Relaxed point defects in Bi4As2Se3 (P-3m1)

Each is one defect in a periodic cell, named by the atoms that it adds and removes. Nearby atoms may have rearranged, and its site needn't be the most stable one. Unless it was free, the lattice is the bulk crystal's, which may come from another functional.

One Se vacancy (As14Bi28Se20, charge +2), relaxed in r2SCAN+rVV10:
62
Lattice="8.3472 7.2289 0 -2.0868 10.8434 0 0 0 16.699" pbc="T T T"
Se 2.091 3.601 0.049
Se -0.002 7.234 0.037
Se 4.183 7.206 0.045
Se 2.099 10.831 0.047
Se 6.258 10.89 0.049
Se 4.19 14.458 0.038
Se 8.291 7.215 0.071
Bi 6.33 6.097 1.837
Bi 6.261 13.168 1.824
Bi 1.994 13.283 1.833
Bi 2.034 6.056 1.919
Bi 4.146 9.576 1.927
Bi 0.052 9.658 1.93
Bi -0.005 2.411 1.994
As -0.001 4.832 3.526
As 2.101 8.424 3.545
As 6.274 8.417 3.524
As 0.036 12.056 3.511
As 4.11 4.757 3.583
As 4.234 12.019 3.552
As 6.29 15.734 3.582
Bi 6.124 10.953 5.342
Bi 2.24 3.712 5.383
Bi 6.269 17.896 5.379
Bi 0.037 7.183 5.507
Bi 4.214 7.302 5.495
Bi 2.032 10.853 5.496
Bi 4.178 14.462 5.471
Se 2.164 6.035 7.012
Se 6.301 6.008 6.998
Se 0.01 9.606 7.015
Se 4.175 9.686 6.998
Se 6.27 13.236 7.002
Se 2.112 13.284 7.007
Se -0.038 4.781 9.682
Se 4.145 4.821 9.696
Se 2.056 8.427 9.679
Se 6.256 8.444 9.673
Se 4.151 12.038 9.691
Se -0.069 12.06 9.668
Se 6.234 15.649 9.688
Bi 2.07 3.606 11.212
Bi -0.012 7.217 11.192
Bi 4.165 7.22 11.211
Bi 8.329 7.226 11.206
Bi 2.058 10.827 11.193
Bi 6.252 10.832 11.219
Bi 4.164 14.435 11.181
As -0.008 2.409 13.206
As 2.078 6.025 13.196
As 6.235 6.028 13.194
As -0.011 9.632 13.189
As 4.143 9.653 13.19
As 2.072 13.258 13.188
As 6.238 13.267 13.193
Bi 6.253 8.411 14.741
Bi 0.035 12.06 14.729
Bi -0.008 4.838 14.753
Bi 4.17 4.822 14.771
Bi 2.09 8.442 14.766
Bi 4.185 12.057 14.773
Bi 6.264 15.669 14.774

One As vacancy (As13Bi28Se21, charge +3), relaxed in r2SCAN+rVV10:
62
Lattice="8.3472 7.2289 0 -2.0868 10.8434 0 0 0 16.699" pbc="T T T"
Se 6.231 10.849 0.004
Bi -0.006 2.41 1.911
Bi 6.222 13.244 1.933
Bi 2.093 13.27 1.936
Bi 2.067 5.985 2.012
Bi 6.264 5.994 1.956
Bi 4.201 9.639 2.013
Bi -0.033 9.671 2.02
As 0.024 4.812 3.511
As 4.189 4.81 3.53
As 2.097 8.428 3.528
As 6.288 8.428 3.509
As 0.011 12.051 3.518
As 4.188 12.06 3.517
As 6.262 15.656 3.529
Bi 2.095 3.656 5.539
Bi 0.018 7.241 5.493
Bi 4.196 7.243 5.498
Bi -2.074 10.841 5.519
Bi 6.253 10.832 5.545
Bi 2.078 10.852 5.501
Bi 4.186 14.452 5.532
Se 0.016 2.414 7.025
Se 2.129 6.044 7.021
Se 6.273 6.032 7.023
Se 0.029 9.637 7.022
Se 4.187 9.645 7.023
Se 2.122 13.24 7.033
Se 6.303 13.267 7.027
Se -0.014 4.852 9.607
Se 6.198 8.422 9.616
Se 0.006 12.018 9.597
Se 4.088 4.75 9.714
Se 2.047 8.43 9.667
Se 4.209 12.041 9.677
Se 6.207 15.72 9.693
Bi 2.106 3.606 11.13
Bi 6.224 10.875 11.085
Bi 6.237 18.024 11.108
Bi 0.032 7.184 11.225
Bi 4.159 7.29 11.221
Bi 2.026 10.806 11.188
Bi 4.155 14.447 11.345
As 2.041 5.998 13.14
As 4.186 9.624 13.141
As -0.025 9.692 13.142
As 6.234 6.053 13.151
As 2.072 13.243 13.166
As 6.272 13.259 13.159
Bi 2.079 8.439 14.609
Bi 4.184 4.776 14.714
Bi 4.22 12.083 14.728
Bi 6.231 15.7 14.707
Bi 0.012 4.961 14.923
Bi 6.137 8.393 14.914
Bi 0.098 11.981 14.949
Se 0.007 7.122 16.571
Se 4.268 7.322 16.56
Se 1.992 10.885 16.577
Se 2.099 3.641 16.69
Se -2.072 10.831 16.684
Se 4.179 14.454 16.658

One As vacancy (As13Bi28Se21, charge -3), relaxed in r2SCAN+rVV10:
62
Lattice="8.3472 7.2289 0 -2.0868 10.8434 0 0 0 16.699" pbc="T T T"
Se 2.105 10.828 0.043
Se 4.2 14.426 0.038
Se 2.109 3.623 0.084
Se 4.142 7.178 0.089
Se 0.026 7.266 0.084
Se 6.298 10.843 0.053
Se 6.251 18.041 0.068
Bi 0.018 2.394 1.913
Bi 2.103 5.953 1.891
Bi 6.321 6.05 1.89
Bi 0.019 9.635 1.922
Bi 4.106 9.65 1.873
Bi 2.095 13.246 1.92
Bi 6.263 13.238 1.942
As 0.022 4.783 3.549
As 4.2 4.788 3.55
As 6.294 8.408 3.532
As 0.039 12.041 3.538
As 4.207 12.033 3.534
As 6.31 15.649 3.535
As 2.124 8.434 3.55
Bi 0.009 0.028 5.438
Bi 2.154 3.627 5.436
Bi 4.21 7.244 5.427
Bi 0.022 7.233 5.467
Bi 2.104 10.809 5.453
Bi 6.307 10.848 5.453
Bi 4.189 14.459 5.459
Se 0.04 2.391 6.998
Se 2.138 6.022 6.999
Se 6.322 6.014 6.999
Se 0.058 9.621 7.006
Se 4.219 9.621 6.998
Se 6.312 13.227 7.021
Se 2.154 13.26 7.006
Se 0.011 4.756 9.741
Se 4.247 4.842 9.703
Se 2.097 8.412 9.733
Se 6.262 8.431 9.728
Se 0.036 12.018 9.679
Se 6.298 15.579 9.674
Se 4.186 12.004 9.776
Bi 2.105 3.64 11.141
Bi 6.263 17.959 11.104
Bi 4.198 7.222 11.247
Bi 2.144 10.834 11.219
Bi -0.052 7.372 11.368
Bi 6.556 10.741 11.45
Bi 4.069 14.28 11.376
As 2.122 6.002 13.206
As 6.284 6.027 13.208
As 0.006 9.644 13.179
As 4.178 9.635 13.206
As 2.089 13.216 13.199
As 6.288 13.229 13.226
Bi 0.413 2.151 13.472
Bi 4.19 4.754 14.738
Bi 2.082 8.471 14.738
Bi 0.058 4.851 14.848
Bi 6.224 8.386 14.833
Bi 4.133 12.082 14.779
Bi 6.345 15.719 14.761

One As vacancy (As13Bi28Se21, charge -2, atomic moments summing to 0.6 μB), loosely relaxed in r2SCAN+rVV10:
62
Lattice="8.3472 7.2289 0 -2.0868 10.8434 0 0 0 16.699" pbc="T T T"
Se 2.102 10.834 0.044
Se 6.3 10.841 0.043
Se 4.201 14.42 0.032
Se 2.114 3.65 0.079
Se 4.17 7.193 0.063
Se 0.032 7.273 0.065
Se 6.228 18.041 0.059
Bi 0.015 2.392 1.916
Bi 2.096 5.949 1.905
Bi 6.32 6.048 1.899
Bi 0.01 9.635 1.942
Bi 4.106 9.668 1.864
Bi 6.264 13.236 1.937
Bi 2.1 13.25 1.919
As 0.029 4.776 3.549
As 6.296 8.417 3.528
As 2.13 8.45 3.541
As 0.045 12.05 3.534
As 4.212 12.045 3.531
As 6.311 15.644 3.544
As 4.196 4.794 3.559
Bi 0.009 0.034 5.435
Bi 4.217 7.238 5.441
Bi 2.162 3.635 5.466
Bi 0.029 7.242 5.476
Bi 2.1 10.806 5.456
Bi 6.303 10.839 5.465
Bi 4.199 14.457 5.473
Se 0.038 2.39 7.007
Se 2.155 6.031 7.021
Se 6.329 6.027 7.001
Se 0.057 9.62 7.02
Se 4.21 9.631 7.004
Se 6.33 13.234 7.021
Se 2.173 13.25 7.024
Se 0.008 4.782 9.709
Se 4.26 4.822 9.682
Se 2.081 8.395 9.715
Se 6.251 8.436 9.704
Se 0.039 12.012 9.659
Se 6.251 15.562 9.693
Se 4.243 11.979 9.79
Bi 2.087 3.635 11.122
Bi 6.261 17.985 11.101
Bi 4.191 7.216 11.23
Bi 2.133 10.805 11.217
Bi -0.071 7.375 11.371
Bi 6.531 10.764 11.368
Bi 4.051 14.286 11.387
As 2.126 6.007 13.201
As 6.274 6.018 13.206
As 4.186 9.62 13.207
As 0.004 9.665 13.185
As 2.037 13.189 13.216
As 6.286 13.222 13.228
Bi 0.468 2.139 13.517
Bi 4.175 4.746 14.748
Bi 2.091 8.472 14.733
Bi 6.234 8.352 14.837
Bi 4.127 12.06 14.793
Bi 6.335 15.709 14.757
Bi 0.076 4.872 14.851

One interstitial Se atom (As14Bi28Se22, charge -2), loosely relaxed in r2SCAN+rVV10:
64
Lattice="8.3472 7.2289 0 -2.0868 10.8434 0 0 0 16.699" pbc="T T T"
Bi 0.088 9.671 1.821
Bi 2.071 13.295 1.844
Bi -0.001 2.367 1.859
Bi 2.087 6.034 1.919
Bi 6.306 6.026 1.888
Bi 4.205 9.664 1.918
Bi 6.27 13.244 1.922
As 0.005 4.654 3.441
As 0.022 12.031 3.374
As 4.077 12.101 3.432
As 6.452 15.708 3.365
As 4.208 4.823 3.469
As 2.144 8.432 3.481
As 6.286 8.378 3.474
Bi 0.107 7.017 5.337
Bi 6.127 10.924 5.343
Bi 4.439 14.698 5.273
Bi 4.215 7.306 5.46
Bi 0.144 0.218 5.636
Bi 2.374 3.558 5.553
Bi 1.961 10.904 5.574
Se 6.357 6.08 6.942
Se -0.034 9.154 6.881
Se 6.333 13.252 6.876
Se 2.676 13.579 6.88
Se 2.178 5.952 6.988
Se 4.074 9.679 6.984
Se 7.782 9.797 7.041
Se 0.131 12.15 7.169
Se -0.048 4.815 9.707
Se 4.106 4.806 9.727
Se 2.051 8.431 9.713
Se 6.192 8.377 9.735
Se 4.091 12.021 9.71
Se 6.208 15.675 9.7
Se -0.157 12.022 10.05
Bi -0.028 7.245 11.222
Bi 6.232 10.827 11.225
Bi 4.15 14.452 11.225
Bi 2.049 3.687 11.34
Bi 4.137 7.225 11.269
Bi 2.087 10.81 11.338
Bi 8.228 7.163 11.402
As 6.236 13.239 13.122
As -0.07 2.391 13.19
As 2.025 6.042 13.204
As 6.171 5.976 13.229
As -0.04 9.614 13.198
As 4.142 9.618 13.192
As 2.058 13.258 13.168
Bi 0.005 12.064 14.742
Bi -0.032 4.828 14.776
Bi 4.132 4.822 14.803
Bi 2.082 8.446 14.805
Bi 6.246 8.433 14.804
Bi 4.193 12.077 14.755
Bi 6.247 15.624 14.789
Se 2.01 3.604 16.637
Se -0.017 7.189 16.637
Se 6.23 10.819 16.62
Se 2.132 10.864 16.587
Se 4.166 14.443 16.628
Se 6.258 17.986 16.609
Se 4.142 7.186 16.695

One interstitial As atom (As15Bi28Se21, charge +1), relaxed in r2SCAN+rVV10:
64
Lattice="8.3472 7.2289 0 -2.0868 10.8434 0 0 0 16.699" pbc="T T T"
Se 2.076 3.651 0.044
Se 0.055 7.315 0.019
Se -2.076 10.799 0.015
Se 2.079 10.881 0.041
Se 4.182 14.491 0.043
Se 4.178 7.262 0.059
Se 6.29 10.881 0.053
Bi -0.007 2.386 1.996
Bi 2.075 5.999 1.971
Bi 6.256 5.965 1.963
Bi 0.016 9.605 2.002
Bi 4.161 9.601 1.973
Bi 2.045 13.215 1.98
Bi 6.267 13.217 1.99
As 6.294 8.425 3.534
As 4.185 12.07 3.519
As 0.025 4.813 3.551
As 4.185 4.82 3.57
As 2.115 8.421 3.563
As 0.007 12.055 3.568
As 6.29 15.678 3.566
Bi 6.244 10.8 5.404
Bi 2.1 3.605 5.497
Bi 0.032 7.214 5.538
Bi 4.199 7.161 5.484
Bi 2.057 10.837 5.533
Bi 4.15 14.409 5.465
Bi 6.251 17.995 5.519
Se -0.028 2.439 7.022
Se 2.168 6.043 7.027
Se 6.296 5.959 7.006
Se 4.194 9.654 7.004
Se 6.295 13.226 7.012
Se 2.069 13.286 7.018
Se 0.04 9.636 7.069
Bi 6.301 10.843 9.354
Se 0.385 5.033 9.628
Se 3.796 12.234 9.646
Se 6.21 8.033 9.656
Se 4.163 4.846 9.808
Se 2.077 8.469 9.789
Se -0.07 12.042 9.784
Se 6.267 15.634 9.772
Bi 2.092 3.553 11.326
Bi 0.019 7.203 11.334
Bi 2.037 10.81 11.331
Bi 4.162 14.434 11.29
Bi 6.228 17.997 11.309
Bi 4.128 7.184 11.355
As 6.254 10.835 12.177
As -0.057 2.463 13.233
As 4.231 9.722 13.226
As 6.255 13.181 13.172
As 2.073 6.032 13.271
As 6.244 6.047 13.288
As -0.029 9.652 13.279
As 2.105 13.27 13.276
Bi 4.175 4.801 14.847
Bi 2.048 8.406 14.842
Bi 0.071 12.028 14.838
Bi 0.029 4.811 14.89
Bi 6.249 8.377 14.899
Bi 4.17 12.055 14.911
Bi 6.231 15.696 14.904

One interstitial As atom (As15Bi28Se21, charge +3), relaxed in r2SCAN+rVV10:
64
Lattice="8.3472 7.2289 0 -2.0868 10.8434 0 0 0 16.699" pbc="T T T"
Se 0.004 0.005 -0.001
Se 2.092 3.637 0.02
Se 4.155 7.231 0.013
Se -0.007 7.211 0.05
Bi -0.014 2.412 1.892
Bi 6.249 5.999 1.898
Bi 0.002 9.635 1.888
Bi 4.09 9.626 1.876
Bi 6.296 13.198 1.869
Bi 2.106 13.304 1.866
Bi 2.08 6.018 1.954
As 6.23 8.442 3.439
As 0.045 12.069 3.437
As 6.284 15.611 3.431
As 0.006 4.816 3.525
As 4.198 4.794 3.525
As 2.107 8.442 3.526
As 4.178 12.041 3.536
Bi 0.02 0.022 5.05
Bi 4.115 7.319 5.441
Bi 6.201 10.816 5.429
Bi 2.13 10.925 5.435
Bi 4.224 14.408 5.422
Bi 2.195 3.632 5.452
Bi -0.041 7.122 5.46
Se 0.053 2.283 6.88
Se 6.401 6.075 6.881
Se -0.11 9.684 6.909
Se 2.117 6.027 6.989
Se 4.162 9.659 7.012
Se 6.282 13.199 7.002
Se 2.145 13.276 7.015
As -2.065 10.788 8.354
Se 4.112 4.805 9.687
Se -0.022 4.874 9.701
Se 2.101 8.419 9.689
Se 4.135 12.049 9.712
Se 6.359 8.389 9.792
Se -0.142 11.995 9.821
Se 6.21 15.799 9.824
Bi 6.294 10.945 11.234
Bi 2.039 3.68 11.284
Bi 4.156 7.173 11.256
Bi 0.079 7.255 11.281
Bi 2.132 10.764 11.254
Bi 4.041 14.436 11.262
Bi 8.321 7.233 11.655
As 2.074 6.032 13.167
As 4.15 9.634 13.177
As 2.063 13.282 13.175
As 6.251 13.261 13.174
As -0.029 2.469 13.273
As 6.211 6.006 13.264
As 0.025 9.634 13.259
Bi 4.185 12.061 14.748
Bi 4.156 4.774 14.839
Bi -0.032 4.889 14.832
Bi 6.252 8.447 14.816
Bi 2.168 8.46 14.823
Bi 0 12.073 14.813
Bi 6.271 15.661 14.8
Se 2.097 10.841 16.686
Se 6.259 10.861 16.656
Se 4.163 14.437 16.68

One interstitial As atom (As15Bi28Se21, charge -1), relaxed in r2SCAN+rVV10:
64
Lattice="8.3472 7.2289 0 -2.0868 10.8434 0 0 0 16.699" pbc="T T T"
Bi 0.025 9.652 1.849
Bi 2.073 13.29 1.849
Bi 0.014 2.398 1.887
Bi 2.133 6.036 1.877
Bi 6.298 6.039 1.877
Bi 4.215 9.649 1.888
Bi 6.285 13.266 1.872
As 4.237 4.839 3.421
As 2.129 8.419 3.449
As 0.017 12.02 3.419
As 4.136 12.061 3.419
As 6.338 15.603 3.422
As 0.038 4.751 3.462
As 6.298 8.408 3.491
Bi 6.189 11 5.287
Bi 2.167 3.666 5.38
Bi 0.063 7.239 5.371
Bi 4.191 7.282 5.418
Bi -1.978 10.853 5.411
Bi 2.088 10.921 5.363
Bi 4.242 14.601 5.379
Se 0.068 9.544 6.909
Se 4.076 9.685 6.859
Se 2.234 13.297 6.89
Se 6.26 13.347 6.869
Se 2.124 5.998 6.96
Se 6.317 6.071 6.964
As 0.977 1.931 7.186
Se 7.218 10.077 7.594
Se 4.181 4.763 9.702
Se 2.129 8.39 9.723
Se 4.183 11.977 9.701
Se 6.292 15.622 9.704
Se 0.059 4.832 9.783
Se 6.227 8.297 9.824
Se 0.031 11.962 9.831
Bi 4.235 14.416 11.202
Bi 2.151 3.605 11.288
Bi 4.206 7.142 11.318
Bi 0.096 7.221 11.267
Bi -2.052 10.749 11.343
Bi 2.165 10.788 11.297
Bi 6.301 10.8 11.284
As 0.022 2.368 13.177
As 2.086 5.984 13.223
As 6.275 5.954 13.199
As 0.03 9.595 13.218
As 4.216 9.585 13.189
As 2.134 13.208 13.194
As 6.275 13.196 13.164
Bi 0.034 4.797 14.774
Bi 4.224 4.786 14.791
Bi 2.149 8.416 14.8
Bi 6.33 8.414 14.771
Bi 0.066 12.035 14.756
Bi 4.238 12.029 14.764
Bi 6.317 15.629 14.787
Se -2.055 10.766 16.635
Se 2.082 3.58 16.654
Se 0.034 7.176 16.655
Se 4.182 7.157 16.677
Se 2.114 10.804 16.66
Se 6.291 10.764 16.661
Se 4.201 14.407 16.666

One interstitial Bi atom (As14Bi29Se21, charge +5), loosely relaxed in r2SCAN+rVV10:
64
Lattice="8.3472 7.2289 0 -2.0868 10.8434 0 0 0 16.699" pbc="T T T"
Se 4.205 7.191 0.025
Se 2.161 10.843 0.007
Se 6.295 10.864 0.008
Se 4.228 14.435 0
Bi 4.12 9.624 1.75
Bi 6.384 13.34 1.707
Bi 6.28 6.005 1.838
Bi 0.001 2.387 1.89
Bi 2.13 6.048 1.87
Bi 0.074 9.694 1.914
Bi 1.995 13.326 1.851
As 2.127 8.458 3.443
As 4.214 12.026 3.442
As 6.343 15.661 3.444
As 4.231 4.827 3.45
As 0.045 4.866 3.519
As 6.308 8.384 3.451
As 0.021 12.077 3.496
Bi 8.12 7.201 5.229
Bi 2.358 10.927 5.161
Bi 2.18 3.737 5.325
Bi 6.178 10.873 5.266
Bi 4.32 14.562 5.267
Bi -0.023 7.053 5.429
Bi 4.11 7.279 5.463
Se 2.293 13.362 6.848
Se 6.193 6.048 6.904
Se 4.208 9.691 6.932
Se 6.251 13.125 6.899
Se 0.12 2.352 6.962
Se 2.129 6.014 6.993
Se -0.821 9.011 7.643
Bi 0.161 11.6 7.641
Se 6.224 15.65 9.601
Se 4.111 4.833 9.666
Se -0.01 4.9 9.653
Se 2.099 8.431 9.674
Se 6.229 8.462 9.667
Se 4.101 12.018 9.689
Se -0.004 12.102 10.192
Bi 6.269 10.91 11.149
Bi 4.178 7.245 11.213
Bi -0.005 7.289 11.201
Bi 3.937 14.337 11.243
Bi 2.038 3.938 11.326
Bi 8.091 7.251 11.368
Bi 2.227 10.683 11.376
As 6.276 13.288 13.147
As -0.033 2.401 13.171
As 6.218 6.025 13.234
As 2.074 6.09 13.239
As 0.013 9.65 13.207
As 4.228 9.648 13.218
As 2.12 13.278 13.16
Bi -0.077 12.049 14.725
Bi 6.261 15.656 14.734
Bi 4.131 4.815 14.813
Bi -0.047 4.863 14.76
Bi 6.305 8.42 14.819
Bi 2.135 8.551 14.778
Bi 4.233 12.105 14.754
Se 0.07 0.071 16.667
Se 2.109 3.624 16.69
Se 0 7.226 16.697

One interstitial Bi atom (As14Bi29Se21, charge +3), relaxed in r2SCAN+rVV10:
64
Lattice="8.3472 7.2289 0 -2.0868 10.8434 0 0 0 16.699" pbc="T T T"
Se 2.099 3.635 0.011
Se 0 7.207 0.031
Se 4.159 7.224 0.014
Se 8.345 7.227 0.001
Bi 6.296 13.188 1.848
Bi 2.115 13.313 1.843
Bi -0.019 2.414 1.879
Bi 2.078 6.018 1.937
Bi 6.26 6.001 1.877
Bi 0.004 9.636 1.874
Bi 4.078 9.62 1.852
As 6.23 8.439 3.42
As 0.044 12.062 3.42
As 6.288 15.612 3.421
As 0.01 4.799 3.494
As 4.206 4.806 3.49
As 2.091 8.44 3.496
As 4.185 12.033 3.468
Bi 0.016 0.014 4.97
Bi 2.226 3.661 5.402
Bi -0.038 7.098 5.424
Bi 4.095 7.327 5.41
Bi 6.184 10.838 5.389
Bi 2.138 10.918 5.396
Bi 4.208 14.373 5.38
Se 0.052 2.408 6.801
Se 6.282 6.009 6.792
Se 0.012 9.616 6.819
Se 2.12 6.023 6.972
Se 4.168 9.662 6.99
Se 6.272 13.2 6.983
Se 2.14 13.263 6.992
Bi 6.26 18.063 8.357
Se 4.118 4.813 9.71
Se -0.012 4.872 9.719
Se 2.089 8.416 9.711
Se 4.138 12.053 9.731
Se 6.246 8.46 9.883
Se -0.024 12.067 9.911
Se 6.207 15.649 9.895
Bi 2.054 3.709 11.323
Bi 0.075 7.242 11.312
Bi 4.122 7.166 11.304
Bi 2.162 10.757 11.291
Bi 6.296 10.983 11.277
Bi 4.033 14.423 11.3
Bi 8.331 7.234 11.739
As 2.073 6.039 13.235
As 4.166 9.633 13.205
As 2.052 13.266 13.212
As 6.248 13.274 13.208
As -0.031 2.459 13.282
As 6.215 6.013 13.278
As 0.026 9.633 13.279
Bi 6.252 8.444 14.83
Bi 2.181 8.461 14.849
Bi 0.001 12.075 14.825
Bi 4.181 12.061 14.766
Bi 6.276 15.666 14.819
Bi 4.146 4.766 14.856
Bi -0.036 4.896 14.857
Se 2.096 10.846 16.688
Se 6.257 10.861 16.669
Se 4.161 14.436 16.689

Bi in place of one Se atom (As14Bi29Se20, charge -1), relaxed in r2SCAN+rVV10:
63
Lattice="8.3472 7.2289 0 -2.0868 10.8434 0 0 0 16.699" pbc="T T T"
Bi -0.007 2.399 1.91
Bi 2.077 6.001 1.922
Bi 6.238 6.018 1.927
Bi -0.032 9.636 1.92
Bi 4.176 9.646 1.912
Bi 2.079 13.232 1.938
Bi 6.25 13.255 1.932
As 0.018 4.81 3.486
As 4.212 4.845 3.477
As 2.104 8.432 3.481
As 6.277 8.438 3.493
As -0.006 12.03 3.497
As 4.165 12.044 3.486
As 6.272 15.642 3.483
Bi -0.014 7.246 5.422
Bi 4.174 7.225 5.427
Bi 2.092 10.86 5.436
Bi 4.168 14.466 5.436
Bi -0.004 0.055 5.539
Bi 6.291 10.819 5.549
Bi 2.039 3.609 5.552
Se 6.259 6.002 6.981
Se 2.117 6.054 6.97
Se 0.046 9.616 6.969
Se 4.164 9.637 6.978
Se 2.143 13.254 6.983
Se 6.271 13.296 6.973
Bi 0.018 2.424 7.48
Se -0.012 4.838 9.699
Se 4.141 4.816 9.698
Se 2.065 8.429 9.702
Se 6.199 8.411 9.711
Se 0 12.035 9.712
Se 4.154 12.042 9.691
Se 6.235 15.672 9.694
Bi 6.253 10.83 11.245
Bi 4.169 14.448 11.236
Bi 2.091 3.6 11.264
Bi 4.132 7.188 11.257
Bi -0.005 7.254 11.26
Bi 2.124 10.817 11.259
Bi 6.246 18.045 11.254
As -0.015 2.419 13.154
As 2.069 6.037 13.166
As 6.25 6.026 13.165
As -0.017 9.644 13.16
As 4.168 9.649 13.171
As 2.081 13.262 13.162
As 6.247 13.259 13.161
Bi 0.002 4.815 14.77
Bi 4.184 4.817 14.776
Bi 2.096 8.438 14.783
Bi 6.278 8.442 14.771
Bi 0.007 12.053 14.773
Bi 4.186 12.06 14.777
Bi 6.265 15.661 14.77
Se 2.083 3.614 16.644
Se 4.179 7.251 16.643
Se 6.268 10.834 16.647
Se -2.058 10.858 16.638
Se 2.079 10.863 16.65
Se 0.007 7.216 16.651
Se 4.165 14.467 16.65

Se in place of one As atom (As31Bi64Se49, charge +1), relaxed in r2SCAN+rVV10:
144
Lattice="16.6945 0 0 8.3472 14.4578 0 0 0 16.699" pbc="T T T"
Se -0.001 0 0.002
Se 8.346 0.001 -0.001
Se 6.259 3.612 0
Se 10.432 3.612 0.002
Se 14.608 3.612 0
Se 18.777 3.612 0.002
Se 12.521 7.229 0.001
Se 20.865 7.229 0.001
Se 6.258 10.842 0.001
Se 10.434 10.842 0.001
Se 14.605 10.844 0.002
Se 18.778 10.843 0
Bi 4.171 2.418 1.944
Bi 8.338 2.412 1.918
Bi 12.507 2.417 1.943
Bi 16.686 2.41 1.934
Bi 6.254 6.026 1.924
Bi 10.422 6.025 1.925
Bi 14.589 6.024 1.944
Bi 18.783 6.024 1.945
Bi 8.338 9.636 1.925
Bi 12.509 9.637 1.919
Bi 20.86 9.637 1.918
Bi 16.687 9.656 1.947
Bi 10.422 13.243 1.944
Bi 14.614 13.244 1.946
Bi 18.757 13.243 1.944
Bi 22.95 13.243 1.944
As 2.093 1.205 3.509
As 6.268 1.201 3.506
As 10.433 1.2 3.504
As 14.61 1.203 3.508
As 4.182 4.823 3.513
As 8.351 4.819 3.506
As 12.521 4.821 3.512
As 16.698 4.821 3.509
As 6.26 8.436 3.505
As 10.439 8.436 3.505
As 14.614 8.44 3.504
As 18.783 8.44 3.505
As 8.351 12.045 3.512
As 12.532 12.049 3.504
As 16.699 12.049 3.502
As 20.864 12.047 3.504
Bi 4.158 0.006 5.462
Bi 8.336 0.024 5.488
Bi 12.515 0.005 5.462
Bi 16.683 0.009 5.47
Bi 6.249 3.619 5.469
Bi 10.418 3.62 5.468
Bi 14.6 3.616 5.469
Bi 18.764 3.617 5.47
Bi 8.334 7.232 5.456
Bi 12.505 7.236 5.468
Bi 16.683 7.229 5.462
Bi 20.857 7.236 5.47
Bi 10.421 10.845 5.469
Bi 14.575 10.836 5.489
Bi 18.787 10.837 5.488
Bi 22.943 10.845 5.469
Se 4.178 2.411 6.991
Se 8.35 2.415 7.006
Se 12.522 2.41 6.989
Se 16.698 2.413 7.001
Se 6.263 6.026 6.992
Se 10.437 6.026 6.991
Se 14.609 6.029 6.989
Se 18.785 6.03 6.992
Se 8.35 9.641 6.991
Se 12.52 9.64 7.008
Se 16.698 9.646 6.989
Se 20.874 9.641 7.007
Se 10.439 13.255 6.99
Se 14.615 13.252 6.99
Se 18.782 13.253 6.99
Se 22.957 13.255 6.992
Se 2.081 1.199 9.715
Se 6.253 1.197 9.708
Se 10.428 1.197 9.711
Se 14.598 1.198 9.712
Se 4.162 4.811 9.705
Se 8.34 4.813 9.708
Se 12.519 4.811 9.706
Se 16.688 4.813 9.715
Se 6.254 8.427 9.708
Se 10.429 8.428 9.709
Se 14.603 8.426 9.711
Se 18.773 8.427 9.709
Se 8.34 12.049 9.705
Se 12.515 12.044 9.708
Se 16.688 12.042 9.698
Se 20.861 12.044 9.709
Bi 2.128 3.624 11.223
Bi 6.278 3.598 11.242
Bi 10.43 3.598 11.243
Bi 14.578 3.624 11.219
Bi 4.179 7.233 11.242
Bi 8.355 7.221 11.239
Bi 12.531 7.233 11.241
Bi 16.704 7.215 11.241
Bi 6.256 10.83 11.242
Bi 10.454 10.832 11.24
Bi 14.621 10.838 11.231
Bi 18.785 10.837 11.231
Bi 8.351 14.411 11.222
Bi 16.702 14.444 11.231
Bi 12.525 14.452 11.24
Bi 20.879 14.45 11.242
As 4.168 2.405 13.199
As 8.341 2.415 13.179
As 12.514 2.404 13.199
Se 16.688 2.406 13.209
As 6.256 6.021 13.191
As 10.425 6.022 13.191
As 14.604 6.024 13.201
As 18.773 6.022 13.2
As 8.341 9.632 13.191
As 12.506 9.63 13.179
As 16.688 9.637 13.191
As 20.871 9.63 13.178
As 10.43 13.25 13.201
As 14.601 13.248 13.191
As 18.773 13.248 13.192
As 22.945 13.249 13.2
Bi 6.28 1.206 14.76
Bi 10.423 1.206 14.76
Bi 4.182 4.819 14.771
Bi 8.353 4.82 14.775
Bi 12.521 4.819 14.77
Bi 6.269 8.429 14.774
Bi 10.436 8.429 14.774
Bi 14.6 8.443 14.759
Bi 18.799 8.441 14.759
Bi 8.351 12.041 14.771
Bi 12.53 12.028 14.761
Bi 16.698 12.044 14.771
Bi 20.869 12.027 14.759
Bi 2.159 1.16 14.856
Bi 14.542 1.161 14.861
Bi 16.698 4.898 14.862
Se 4.143 0.014 16.661
Se 12.552 0.014 16.661
Se 8.346 7.228 16.696
Se 16.694 7.192 16.66
